Relaxed surfaces of AgY11Ta4O28 (P2)

Miller indices refer to the conventional cell with roughly a = 7.4 Å, b = 7.5 Å, c = 10.5 Å, beta = 90.1°. A slab's termination, or an adsorbate's site, needn't be the most stable one. Unless it was free, the lattice is the bulk crystal's, which may come from another functional.

A (101) slab (2 Ag, 56 O, 8 Ta and 22 Y atoms), relaxed in r2SCAN with the first 38 atoms held:
88
Lattice="7.6454 0 0 0 12.7209 0 0 0 26.4986" pbc="T T F"
O 0.012 6.331 11.046
O 3.829 0.194 11.068
O 6.079 9.495 11.135
O 1.297 9.33 11.239
Y 5.582 7.294 11.589
Ta 3.825 4.295 11.727
Ag 7.64 4.295 11.727
Y 2.066 7.243 11.701
Y 4.158 10.655 11.727
Ta 7.645 10.655 11.727
Y 2.066 1.346 11.754
Y 5.582 1.295 11.866
O 1.297 11.981 12.216
O 6.079 11.816 12.32
O 0.012 2.258 12.408
O 3.829 8.396 12.387
O 5.211 5.297 12.689
O 3.795 2.647 12.832
O 2.473 5.215 12.79
O 6.321 7.657 13.675
O 0.004 10.218 13.667
O 0.005 4.449 13.907
O 1.578 7.616 13.859
O 3.824 10.711 14.009
O 2.223 1.046 14.145
O 5.193 0.922 14.229
Y 1.801 11.602 14.603
Y 0.306 2.188 14.736
Ta 3.837 2.188 14.736
Y 3.531 8.549 14.736
Ta 7.644 8.549 14.736
Y 5.852 11.537 14.718
Y 5.852 5.561 14.754
Y 1.801 5.496 14.869
O 5.193 3.455 15.243
O 2.223 3.331 15.327
O 3.824 6.387 15.463
O 0.005 12.649 15.564
O 7.632 1.818 7.633
O 6.137 11.788 7.781
O 2.243 5.272 7.929
O 1.569 11.755 7.915
O 3.819 2.062 8.207
O 4.511 7.924 8.197
O 5.23 5.173 8.276
O 7.479 8.439 8.434
Ta 7.599 0.089 8.506
Y 1.831 2.976 8.597
Ta 3.754 6.289 8.624
Y 5.814 2.923 8.734
Y 0.339 6.308 8.827
Y 5.811 9.803 8.755
Y 3.455 12.714 8.868
Y 1.632 9.666 9.018
O 2.139 7.43 9.406
O 3.749 10.504 9.515
O 1.549 0.974 9.626
O 0.036 4.09 9.596
O 6.363 0.936 9.786
O 7.63 11.123 9.829
O 2.484 3.438 10.645
O 3.943 6.024 10.553
O 5.218 3.303 10.789
O 1.565 9.498 15.609
O 6.305 9.335 15.824
O 0.124 6.798 15.858
O 3.815 1.702 16.624
O 5.085 11.735 16.718
O 2.44 11.943 16.747
O 7.547 2.272 16.993
O 5.993 5.348 17.055
O 3.784 8.693 17.092
Y 5.445 3.091 17.49
Ag 7.272 0.262 17.56
Y 4.182 6.478 17.676
Y 2.038 2.998 17.771
Ta 7.541 6.556 17.8
Y 1.95 9.986 17.772
Y 5.525 9.893 17.887
Ta 3.781 12.703 17.956
O 3.713 4.32 18.109
O 7.496 11.017 18.133
O 0.82 4.983 18.177
O 1.159 7.866 18.2
O 6.014 7.503 18.542
O 5.477 0.976 18.573
O 2.586 1.187 18.833
O 3.739 11.021 18.894

A (10-1) slab (2 Ag, 56 O, 8 Ta and 22 Y atoms), relaxed in r2SCAN with the first 38 atoms held:
88
Lattice="7.6454 0 0 0 12.7776 0 0 0 26.4418" pbc="T T F"
O 0.012 12.734 10.881
O 3.829 6.25 11.084
O 1.578 9.653 11.146
O 6.321 9.813 11.246
Y 2.066 11.811 11.52
Y 5.582 11.9 11.606
Y 0.306 2.125 11.73
Ta 3.837 2.125 11.73
Y 3.531 8.514 11.73
Ta 7.644 8.514 11.73
Y 5.582 5.128 11.853
Y 2.066 5.217 11.939
O 6.321 7.215 12.213
O 1.578 7.375 12.314
O 3.829 10.778 12.375
O 2.223 1.185 12.607
O 0.012 4.294 12.578
O 5.193 1.223 12.752
O 3.795 3.765 12.801
O 1.297 11.546 13.64
O 0.004 8.96 13.661
O 6.079 11.588 13.831
O 3.824 8.472 14.01
O 0.005 2.146 14.137
O 5.211 5.493 14.104
O 2.473 5.561 14.215
Y 5.852 7.527 14.55
Y 1.801 7.613 14.65
Ta 3.825 4.251 14.725
Ag 7.64 4.251 14.725
Y 4.158 10.64 14.725
Ta 7.645 10.64 14.725
Y 1.801 0.889 14.8
Y 5.852 0.975 14.9
O 2.473 2.941 15.234
O 5.211 3.009 15.345
O 0.005 6.356 15.313
O 3.824 0.029 15.439
O 7.641 4.604 7.64
O 1.421 7.391 7.784
O 5.472 0.965 7.867
O 6.029 7.354 7.963
O 3.823 4.37 8.201
O 2.833 11.362 8.226
O 2.78 1.501 8.272
Y 5.797 3.374 8.532
Ta 0.019 6.323 8.534
O 7.632 10.836 8.503
Ta 3.92 0.051 8.632
Y 1.843 3.493 8.668
Y 1.752 9.409 8.759
Ag 7.384 0.147 8.85
Y 4.188 6.409 8.896
Y 5.929 9.48 9.031
O 7.59 2.148 9.339
O 3.802 8.65 9.481
O 5.186 11.522 9.462
O 6.093 5.373 9.662
O 1.266 5.481 9.813
O 7.64 8.05 9.835
O 3.686 0.432 10.582
O 5.164 2.954 10.656
O 2.213 3.066 10.859
O 6.076 9.7 15.602
O 1.328 9.83 15.803
O 7.521 12.391 15.852
O 3.804 4.75 16.624
O 5.101 7.286 16.672
O 0.047 4.096 16.789
O 2.249 7.342 16.806
O 1.662 1.03 17.06
O 3.773 10.494 17.066
Y 2.174 3.266 17.409
Y 0.345 6.336 17.55
Y 5.586 3.42 17.586
Y 3.467 12.694 17.667
Y 5.596 9.27 17.758
Ta 0.045 12.662 17.79
Ta 3.846 6.411 17.934
Y 2.007 9.343 17.886
O 6.87 1.523 18.122
O 3.935 2.088 18.072
O 7.622 8.398 18.189
O 6.267 11.504 18.156
O 2.189 5.377 18.506
O 1.533 11.662 18.534
O 5.317 5.399 18.638
O 3.809 8.116 18.841

A (011) slab (2 Ag, 56 O, 8 Ta and 22 Y atoms), relaxed in r2SCAN with the first 38 atoms held:
88
Lattice="7.3454 0 0 -0.0492 12.9243 0 0 0 27.5881" pbc="T T F"
O 0.343 4.887 11.602
O 0.332 11.383 11.608
Ta 0.025 0.321 11.882
Ta 3.697 0.321 11.883
Y 1.884 3.342 11.901
Y 5.633 3.81 11.887
Ta 0 6.786 11.886
Ta 3.673 6.792 11.895
Y 1.834 9.741 11.895
Y 5.592 10.22 11.879
O 4.057 2.19 12.121
O 3.984 8.665 12.203
O 7.132 8.711 12.191
O 5.496 6.19 12.285
O 5.488 12.64 12.333
O 7.187 2.276 12.406
O 3.288 12.911 13.737
O 0.213 6.499 13.814
O 3.361 6.524 13.774
O 0.208 0.233 13.905
O 5.533 3.774 14.1
O 1.86 3.675 14.166
O 1.726 10.083 14.22
O 5.648 10.158 14.156
Y 0.025 2.41 14.73
Y 5.511 5.907 14.708
Y 5.461 12.357 14.77
Ag 0 9.042 14.962
Y 3.697 2.781 15.236
Y 1.753 5.749 15.16
Y 3.673 9.226 15.213
Y 1.713 12.203 15.212
O 5.619 8.022 15.731
O 1.861 1.4 15.842
O 5.534 1.492 15.767
O 1.697 7.939 15.784
O 3.877 4.958 16.021
O 3.844 11.388 16.004
O -0.021 8.754 7.819
O 0.13 2.322 7.92
O 5.429 5.694 8.015
O 5.518 12.069 7.984
O 1.479 5.481 8.263
O 1.746 12.121 8.261
Ag 6.924 4.313 8.409
Y 5.624 1.24 8.534
Y 5.531 7.798 8.644
Y -0.017 10.783 8.621
Y 1.464 7.595 9.01
Y 1.635 1.219 9.077
Y 3.503 4.81 9.084
Y 3.633 11.279 9.114
O 5.359 3.396 9.397
O 1.921 9.685 9.647
O 2.363 3.095 9.737
O 5.43 9.867 9.68
O 3.897 0.491 9.838
O 3.706 7.013 9.784
O 6.928 7.071 10.019
O 6.987 0.638 10.052
O 3.496 4.877 11.407
O 3.441 11.304 11.41
O 1.844 0.878 11.481
O 1.822 7.327 11.473
O 7.029 4.895 16.088
O 6.963 11.575 16.199
O 1.818 5.543 17.446
O 3.59 9.212 17.409
O 3.633 2.779 17.473
O 1.8 11.955 17.51
Ta -0.005 4.832 17.896
Y 1.993 1.352 18.019
Y 5.591 1.79 18.019
O 0.375 2.924 17.983
Y 1.92 7.837 18.019
Y 5.604 8.288 18.006
Ta 7.292 11.346 17.986
Ta 3.666 4.819 18.132
O 0.379 9.453 18.143
Ta 3.626 11.231 18.155
O 4.006 6.727 18.448
O 4.029 0.219 18.478
O 5.563 4.272 18.509
O 7.106 6.671 18.493
O 5.516 10.699 18.503
O 7.157 0.213 18.66
O 2.704 4.234 19.515
O 2.79 10.578 19.574

A (100) slab (2 Ag, 56 O, 8 Ta and 22 Y atoms), relaxed in r2SCAN with the first 40 atoms held:
88
Lattice="7.6454 0 0 0 10.4206 0 0 0 28.6504" pbc="T T F"
O 2.223 1.326 11.496
O 6.079 6.552 11.487
Y 0.306 0.052 11.673
Ta 3.837 0.052 11.673
Y 4.158 5.262 11.673
Ta 7.645 5.262 11.673
O 6.079 3.972 11.86
O 2.223 9.199 11.85
O 1.297 3.898 12.04
O 5.193 9.146 11.991
O 3.795 0.777 13.493
Y 5.582 2.438 13.501
O 3.829 3.798 13.516
O 0.004 6.025 13.51
O 3.824 6.625 13.504
Y 1.801 7.696 13.475
O 0.012 1.339 13.614
Y 2.066 2.461 13.622
Y 5.852 7.708 13.606
O 0.005 9.106 13.655
O 6.321 3.939 14.995
O 2.473 9.125 15.01
O 5.211 9.117 15.14
O 1.578 4.012 15.169
Ta 3.825 0.069 15.346
Ag 7.64 0.069 15.346
Y 3.531 5.28 15.346
Ta 7.644 5.28 15.346
O 1.578 6.547 15.523
O 5.211 1.442 15.553
O 2.473 1.434 15.682
O 6.321 6.621 15.697
Y 5.852 2.851 17.086
Y 2.066 8.098 17.07
O 0.012 9.221 17.078
O 3.824 3.934 17.188
O 0.004 4.534 17.182
O 3.829 6.761 17.176
Y 5.582 8.121 17.191
O 3.795 9.782 17.199
O 2.568 9.214 7.484
O 5.995 4.723 7.608
O 1.753 6.41 7.657
O 5.535 9.277 7.849
O 1.584 3.973 7.919
O 5.404 1.435 7.99
Y 3.557 5.198 8.042
Ta 0.12 5.271 8.079
Ta 3.812 10.399 8.074
O 2.822 1.472 8.473
Ag 6.763 0.177 8.685
O 7.292 6.872 8.926
Y 1.789 7.907 9.3
O 3.843 6.719 9.574
Y 5.777 2.901 9.7
O 7.59 4.403 9.809
O 3.809 9.673 9.82
O 7.582 1.564 9.897
Y 1.796 2.809 9.851
O 3.803 3.965 9.865
Y 5.625 8.014 9.857
O 0.018 9.248 9.887
O 1.356 6.535 11.222
O 5.111 1.425 11.27
O 7.636 1.456 17.017
Y 1.78 2.856 17.158
O 1.273 6.643 18.645
O 5.164 1.391 18.68
O 2.26 1.319 18.795
O 6.093 6.532 18.8
Y 4.053 5.244 19.048
Y 0.21 0.021 19.063
Ta 3.817 0.027 19.128
Ta 0 5.237 19.128
O 6.108 3.973 19.223
O 2.272 9.189 19.227
O 1.48 4 19.298
O 5.296 9.196 19.3
O 0.003 1.631 20.641
Y 5.545 2.346 20.596
Y 1.723 7.55 20.579
Y 2.102 2.412 20.664
O 3.819 6.85 20.673
Y 5.915 7.605 20.672
O 0.019 8.898 20.733
O 3.852 3.689 20.754
O 3.816 0.793 20.914
O 0.005 5.991 20.915
